Relaxed structures from a DFT study of trisilylamine adsorbed on bare Cu(111)

They can include metastable forms and reference structures, such as a clean host or a free molecule. Learned potentials proposed many of the starting structures, and made any amorphous part.

A slab (Cu64H9NSi3), relaxed in r2SCAN+rVV10 with the first 32 atoms held:
77
Lattice="10.07 0 0 -5.035 8.7209 0 0 0 27" pbc="T T F"
Cu 0 1.454 5
Cu 2.518 1.454 5
Cu 5.035 1.454 5
Cu 7.553 1.454 5
Cu -1.259 3.634 5
Cu 1.259 3.634 5
Cu 3.776 3.634 5
Cu 6.294 3.634 5
Cu -2.518 5.814 5
Cu 0 5.814 5
Cu 2.518 5.814 5
Cu 5.035 5.814 5
Cu -3.776 7.994 5
Cu -1.259 7.994 5
Cu 1.259 7.994 5
Cu 3.776 7.994 5
Cu 1.259 0.727 7.056
Cu 3.776 0.727 7.056
Cu 6.294 0.727 7.056
Cu 8.811 0.727 7.056
Cu 0 2.907 7.056
Cu 2.518 2.907 7.056
Cu 5.035 2.907 7.056
Cu 7.553 2.907 7.056
Cu -1.259 5.087 7.056
Cu 1.259 5.087 7.056
Cu 3.776 5.087 7.056
Cu 6.294 5.087 7.056
Cu -2.518 7.267 7.056
Cu 0 7.267 7.056
Cu 2.518 7.267 7.056
Cu 5.035 7.267 7.056
Cu 2.475 0.015 9.079
Cu 5.001 0.02 9.085
Cu 7.523 0.015 9.085
Cu 10.032 0.017 9.076
Cu 1.22 2.209 9.1
Cu 3.736 2.2 9.09
Cu 6.262 2.2 9.09
Cu 8.777 2.214 9.109
Cu 2.471 4.39 9.121
Cu 5.001 4.387 9.08
Cu 7.523 4.389 9.128
Cu -1.298 6.553 9.113
Cu 1.229 6.555 9.118
Cu 3.728 6.557 9.098
Cu 6.271 6.554 9.1
Cu -0.036 4.377 9.153
Cu -0.055 1.459 11.108
Cu 2.481 1.46 11.11
Cu 4.983 1.487 11.129
Cu 7.484 1.463 11.109
Cu 3.758 3.644 11.108
Cu 6.202 3.644 11.11
Cu 4.982 5.84 11.1
Cu -0.054 5.888 11.143
Cu -3.836 8.037 11.109
Cu 3.727 8.033 11.108
Cu -1.311 8.069 11.096
Cu 1.203 8.068 11.106
Cu -1.363 3.624 11.19
Cu 1.25 3.615 11.18
Cu -2.599 5.861 11.21
Cu 2.495 5.854 11.204
H -1.231 3.391 12.813
H 1.069 3.358 12.784
H -2.572 6.18 12.803
H 2.489 6.182 12.799
Si 1.52 4.889 13.143
Si -1.591 4.921 13.177
N -0.028 5.683 13.476
H 1.158 8.019 13.849
H -1.274 7.938 14.028
Si -0.006 7.226 14.322
H 2.225 4.537 14.404
H -2.29 4.608 14.452
H 0.112 7 15.786

A slab (Cu64H9NSi3), relaxed in r2SCAN+rVV10 with the first 32 atoms held:
77
Lattice="10.07 0 0 -5.035 8.7209 0 0 0 27" pbc="T T F"
Cu 0 1.454 5
Cu 2.518 1.454 5
Cu 5.035 1.454 5
Cu 7.553 1.454 5
Cu -1.259 3.634 5
Cu 1.259 3.634 5
Cu 3.776 3.634 5
Cu 6.294 3.634 5
Cu -2.518 5.814 5
Cu 0 5.814 5
Cu 2.518 5.814 5
Cu 5.035 5.814 5
Cu -3.776 7.994 5
Cu -1.259 7.994 5
Cu 1.259 7.994 5
Cu 3.776 7.994 5
Cu 1.259 0.727 7.056
Cu 3.776 0.727 7.056
Cu 6.294 0.727 7.056
Cu 8.811 0.727 7.056
Cu 0 2.907 7.056
Cu 2.518 2.907 7.056
Cu 5.035 2.907 7.056
Cu 7.553 2.907 7.056
Cu -1.259 5.087 7.056
Cu 1.259 5.087 7.056
Cu 3.776 5.087 7.056
Cu 6.294 5.087 7.056
Cu -2.518 7.267 7.056
Cu 0 7.267 7.056
Cu 2.518 7.267 7.056
Cu 5.035 7.267 7.056
Cu 2.492 0.015 9.096
Cu 4.991 0.022 9.139
Cu 7.511 0.02 9.096
Cu 10.038 0.026 9.074
Cu 1.223 2.201 9.069
Cu 3.753 2.191 9.106
Cu 6.247 2.193 9.111
Cu 8.777 2.203 9.079
Cu -0.037 4.392 9.095
Cu 2.479 4.394 9.103
Cu 5.001 4.378 9.101
Cu 7.52 4.382 9.089
Cu -1.284 6.564 9.127
Cu 1.218 6.557 9.139
Cu 3.728 6.556 9.107
Cu 6.264 6.564 9.092
Cu -0.049 1.489 11.115
Cu 2.432 1.507 11.107
Cu 7.536 1.502 11.105
Cu -1.327 3.644 11.102
Cu 1.209 3.627 11.102
Cu 3.729 3.671 11.109
Cu 6.245 3.676 11.121
Cu -2.593 5.831 11.114
Cu 4.997 5.844 11.124
Cu -3.859 8.025 11.108
Cu 3.759 8.048 11.096
Cu 1.245 8.051 11.133
Cu 4.976 1.522 11.211
Cu -0.062 5.784 11.189
Cu 2.493 5.829 11.207
Cu -1.374 8.043 11.18
H 5.277 1.668 12.803
H -0.312 5.768 12.815
H 2.772 6.02 12.796
H -1.499 7.753 12.782
Si 4.64 0.183 13.144
Si 1.189 6.228 13.177
N 1.06 7.958 13.492
H 7.536 1.423 13.872
H 3.625 7.99 14.09
Si 7.41 0.024 14.355
H 3.978 0.62 14.402
H 1.279 5.459 14.448
H 7.129 0.029 15.814

A slab (Cu64H9NSi3), relaxed in r2SCAN+rVV10 with the first 32 atoms held:
77
Lattice="10.07 0 0 -5.035 8.7209 0 0 0 27" pbc="T T F"
Cu 0 1.454 5
Cu 2.518 1.454 5
Cu 5.035 1.454 5
Cu 7.553 1.454 5
Cu -1.259 3.634 5
Cu 1.259 3.634 5
Cu 3.776 3.634 5
Cu 6.294 3.634 5
Cu -2.518 5.814 5
Cu 0 5.814 5
Cu 2.518 5.814 5
Cu 5.035 5.814 5
Cu -3.776 7.994 5
Cu -1.259 7.994 5
Cu 1.259 7.994 5
Cu 3.776 7.994 5
Cu 1.259 0.727 7.056
Cu 3.776 0.727 7.056
Cu 6.294 0.727 7.056
Cu 8.811 0.727 7.056
Cu 0 2.907 7.056
Cu 2.518 2.907 7.056
Cu 5.035 2.907 7.056
Cu 7.553 2.907 7.056
Cu -1.259 5.087 7.056
Cu 1.259 5.087 7.056
Cu 3.776 5.087 7.056
Cu 6.294 5.087 7.056
Cu -2.518 7.267 7.056
Cu 0 7.267 7.056
Cu 2.518 7.267 7.056
Cu 5.035 7.267 7.056
Cu 2.482 0.02 9.069
Cu 5.012 0.011 9.106
Cu 7.506 0.013 9.111
Cu 10.036 0.022 9.078
Cu 1.222 2.211 9.095
Cu 3.738 2.214 9.103
Cu 6.26 2.198 9.101
Cu 8.778 2.201 9.089
Cu -0.025 4.384 9.127
Cu 2.477 4.377 9.139
Cu 4.987 4.376 9.108
Cu 7.522 4.384 9.092
Cu -1.285 6.556 9.096
Cu 1.214 6.562 9.139
Cu 3.735 6.56 9.096
Cu 6.262 6.566 9.074
Cu 2.467 1.446 11.102
Cu -0.069 1.463 11.102
Cu 4.988 1.49 11.109
Cu 7.503 1.495 11.121
Cu -1.335 3.651 11.114
Cu 6.255 3.664 11.124
Cu -2.6 5.845 11.108
Cu 2.504 5.87 11.134
Cu 5.017 5.868 11.097
Cu -3.826 8.029 11.115
Cu -1.344 8.048 11.107
Cu 3.759 8.043 11.105
Cu 1.196 3.603 11.188
Cu 3.752 3.648 11.207
Cu -0.116 5.863 11.18
Cu 1.199 8.062 11.211
H 0.945 3.586 12.813
H 4.029 3.837 12.796
H -0.241 5.574 12.783
H 1.503 8.207 12.802
Si 0.864 6.723 13.145
Si 2.446 4.045 13.177
N 2.318 5.775 13.493
H 3.746 7.963 13.905
H 4.885 5.813 14.083
H 2.535 3.276 14.447
Si 3.632 6.556 14.364
H 0.203 7.162 14.402
H 3.357 6.534 15.824

A slab (Cu64H9NSi3), relaxed in r2SCAN+rVV10 with the first 32 atoms held:
77
Lattice="10.07 0 0 -5.035 8.7209 0 0 0 27" pbc="T T F"
Cu 0 1.454 5
Cu 2.518 1.454 5
Cu 5.035 1.454 5
Cu 7.553 1.454 5
Cu -1.259 3.634 5
Cu 1.259 3.634 5
Cu 3.776 3.634 5
Cu 6.294 3.634 5
Cu -2.518 5.814 5
Cu 0 5.814 5
Cu 2.518 5.814 5
Cu 5.035 5.814 5
Cu -3.776 7.994 5
Cu -1.259 7.994 5
Cu 1.259 7.994 5
Cu 3.776 7.994 5
Cu 1.259 0.727 7.056
Cu 3.776 0.727 7.056
Cu 6.294 0.727 7.056
Cu 8.811 0.727 7.056
Cu 0 2.907 7.056
Cu 2.518 2.907 7.056
Cu 5.035 2.907 7.056
Cu 7.553 2.907 7.056
Cu -1.259 5.087 7.056
Cu 1.259 5.087 7.056
Cu 3.776 5.087 7.056
Cu 6.294 5.087 7.056
Cu -2.518 7.267 7.056
Cu 0 7.267 7.056
Cu 2.518 7.267 7.056
Cu 5.035 7.267 7.056
Cu 2.486 0.018 9.097
Cu 5.002 0.035 9.108
Cu 7.516 0.025 9.092
Cu 10.033 0.018 9.086
Cu 1.225 2.203 9.086
Cu 3.756 2.195 9.116
Cu 6.26 2.194 9.139
Cu 8.764 2.208 9.121
Cu -0.04 4.379 9.092
Cu 2.48 4.384 9.075
Cu 5.006 4.377 9.099
Cu 7.523 4.383 9.139
Cu -1.306 6.551 9.108
Cu 1.221 6.562 9.072
Cu 3.737 6.561 9.075
Cu 6.271 6.551 9.116
Cu -0.032 1.472 11.108
Cu 2.451 1.48 11.124
Cu 1.232 3.667 11.106
Cu 3.688 3.69 11.107
Cu 6.197 3.689 11.136
Cu 2.458 5.849 11.115
Cu -0.025 5.868 11.105
Cu 4.942 5.862 11.105
Cu -3.833 8.039 11.124
Cu -1.321 8.029 11.105
Cu 1.2 7.989 11.105
Cu 3.735 8 11.106
Cu 7.508 1.425 11.172
Cu 4.951 1.467 11.22
Cu -1.257 3.687 11.174
Cu -2.572 5.879 11.221
H 7.812 1.434 12.776
H 4.719 1.622 12.834
H -1.112 3.427 12.781
H -2.826 6.001 12.833
Si 6.294 1.839 13.176
Si -2.229 4.53 13.18
N 6.403 3.566 13.516
H 3.798 3.672 13.937
H 5.038 5.774 13.995
H 6.265 1.045 14.434
Si 5.061 4.334 14.354
H -1.562 4.955 14.44
H 5.232 4.191 15.823

A slab (Cu64H9NSi3), relaxed in rev-vdW-DF2 with the first 32 atoms held:
77
Lattice="10.204 0 0 -5.102 8.8369 0 0 0 27.3591" pbc="T T F"
Cu 0 1.473 5.066
Cu 2.551 1.473 5.066
Cu 5.102 1.473 5.066
Cu 7.653 1.473 5.066
Cu -1.276 3.682 5.066
Cu 1.276 3.682 5.066
Cu 3.826 3.682 5.066
Cu 6.378 3.682 5.066
Cu -2.551 5.891 5.066
Cu 0 5.891 5.066
Cu 2.551 5.891 5.066
Cu 5.102 5.891 5.066
Cu -3.826 8.1 5.066
Cu -1.276 8.1 5.066
Cu 1.276 8.1 5.066
Cu 3.826 8.1 5.066
Cu 1.276 0.737 7.15
Cu 3.826 0.737 7.15
Cu 6.378 0.737 7.15
Cu 8.928 0.737 7.15
Cu 0 2.946 7.15
Cu 2.551 2.946 7.15
Cu 5.102 2.946 7.15
Cu 7.653 2.946 7.15
Cu -1.276 5.155 7.15
Cu 1.276 5.155 7.15
Cu 3.826 5.155 7.15
Cu 6.378 5.155 7.15
Cu -2.551 7.364 7.15
Cu 0 7.364 7.15
Cu 2.552 7.364 7.15
Cu 5.102 7.364 7.15
Cu 2.508 0.016 9.195
Cu 5.068 0.02 9.199
Cu 7.625 0.016 9.201
Cu 10.167 0.016 9.194
Cu 1.237 2.24 9.218
Cu 3.787 2.228 9.207
Cu 6.345 2.228 9.206
Cu 8.895 2.244 9.226
Cu 2.504 4.449 9.239
Cu 5.068 4.446 9.197
Cu 7.623 4.447 9.243
Cu -1.316 6.639 9.231
Cu 1.247 6.641 9.234
Cu 3.778 6.643 9.218
Cu 6.355 6.642 9.221
Cu -0.036 4.437 9.27
Cu 5.052 5.918 11.25
Cu -1.327 8.174 11.239
Cu 1.223 8.175 11.244
Cu -0.053 1.477 11.252
Cu 2.515 1.479 11.257
Cu 5.051 1.504 11.275
Cu 7.587 1.484 11.255
Cu -1.375 3.678 11.321
Cu 1.264 3.667 11.316
Cu 3.809 3.69 11.254
Cu 6.286 3.689 11.253
Cu 2.528 5.929 11.346
Cu -0.054 5.974 11.28
Cu -3.883 8.142 11.259
Cu 3.779 8.138 11.255
Cu -2.628 5.934 11.352
H 1.06 3.432 12.944
H -1.25 3.468 12.978
H -2.592 6.162 13.006
H 2.501 6.221 12.978
Si 1.535 4.945 13.33
Si -1.583 4.971 13.406
N -0.016 5.754 13.655
H 1.19 8.087 14.06
H -1.265 8.021 14.206
Si 0.006 7.303 14.517
H 2.237 4.568 14.598
H -2.244 4.638 14.708
H 0.1 7.058 15.988

A slab (Cu64H9NSi3), relaxed in vdW-DF2 with the first 32 atoms held:
77
Lattice="10.6168 0 0 -5.3084 9.1944 0 0 0 28.4661" pbc="T T F"
Cu 0 1.533 5.271
Cu 2.655 1.533 5.271
Cu 5.308 1.533 5.271
Cu 7.963 1.533 5.271
Cu -1.327 3.831 5.271
Cu 1.327 3.831 5.271
Cu 3.981 3.831 5.271
Cu 6.636 3.831 5.271
Cu -2.655 6.13 5.271
Cu 0 6.13 5.271
Cu 2.655 6.13 5.271
Cu 5.308 6.13 5.271
Cu -3.981 8.428 5.271
Cu -1.327 8.428 5.271
Cu 1.327 8.428 5.271
Cu 3.981 8.428 5.271
Cu 1.327 0.766 7.439
Cu 3.981 0.766 7.439
Cu 6.636 0.766 7.439
Cu 9.289 0.766 7.439
Cu 0 3.065 7.439
Cu 2.655 3.065 7.439
Cu 5.308 3.065 7.439
Cu 7.963 3.065 7.439
Cu -1.327 5.363 7.439
Cu 1.327 5.363 7.439
Cu 3.981 5.363 7.439
Cu 6.636 5.363 7.439
Cu -2.655 7.662 7.439
Cu 0 7.662 7.439
Cu 2.655 7.662 7.439
Cu 5.308 7.662 7.439
Cu 2.628 0.015 9.584
Cu 5.287 0.014 9.588
Cu 7.938 0.013 9.591
Cu 10.593 0.014 9.586
Cu 1.303 2.313 9.591
Cu 3.957 2.312 9.586
Cu 6.612 2.312 9.586
Cu 9.266 2.31 9.585
Cu -0.022 4.609 9.587
Cu 2.63 4.609 9.588
Cu 5.285 4.612 9.586
Cu 7.937 4.613 9.589
Cu -1.354 6.909 9.586
Cu 1.304 6.912 9.587
Cu 3.96 6.911 9.584
Cu 6.612 6.91 9.591
Cu -0.025 1.545 11.742
Cu 2.631 1.546 11.742
Cu 5.283 1.55 11.739
Cu 7.938 1.548 11.742
Cu -1.353 3.84 11.73
Cu 3.96 3.845 11.74
Cu 6.609 3.844 11.74
Cu -0.024 6.144 11.725
Cu 2.636 6.145 11.73
Cu 5.283 6.143 11.742
Cu -4.007 8.445 11.742
Cu -1.356 8.446 11.729
Cu 3.96 8.442 11.742
Cu 1.304 3.844 11.751
Cu -2.68 6.144 11.751
Cu 1.304 8.443 11.75
H -2.527 6.131 14.544
H 1.207 8.333 14.537
H 1.242 3.995 14.551
H -1.569 4.041 15.314
H 2.579 5.875 15.297
H -1.083 8.552 15.303
N -0.024 6.157 15.475
Si 1.361 5.073 15.562
Si -1.655 5.499 15.565
Si 0.222 7.898 15.558
H 1.479 4.442 16.9
H -2.264 5.728 16.898
H 0.723 8.316 16.891
